Relaxed crystal structures

SmTiCo11 (Imm2), relaxed in r2SCAN:
{"group": "Imm2", "cell": {"a": 4.637, "b": 8.392, "c": 8.381}, "sites": [["Sm", "2a", 0, 0, 0], ["Ti", "2a", 0, 0, 0.3749], ["Co", "2a", 0, 0, 0.6541], ["Co", "2b", 0, 0.5, 0.2714], ["Co", "2b", 0, 0.5, 0.7286], ["Co", "4d", 0, 0.2745, 0.5063], ["Co", "4d", 0, 0.3605, 0.0056], ["Co", "8e", 0.2477, 0.2455, 0.753]]}
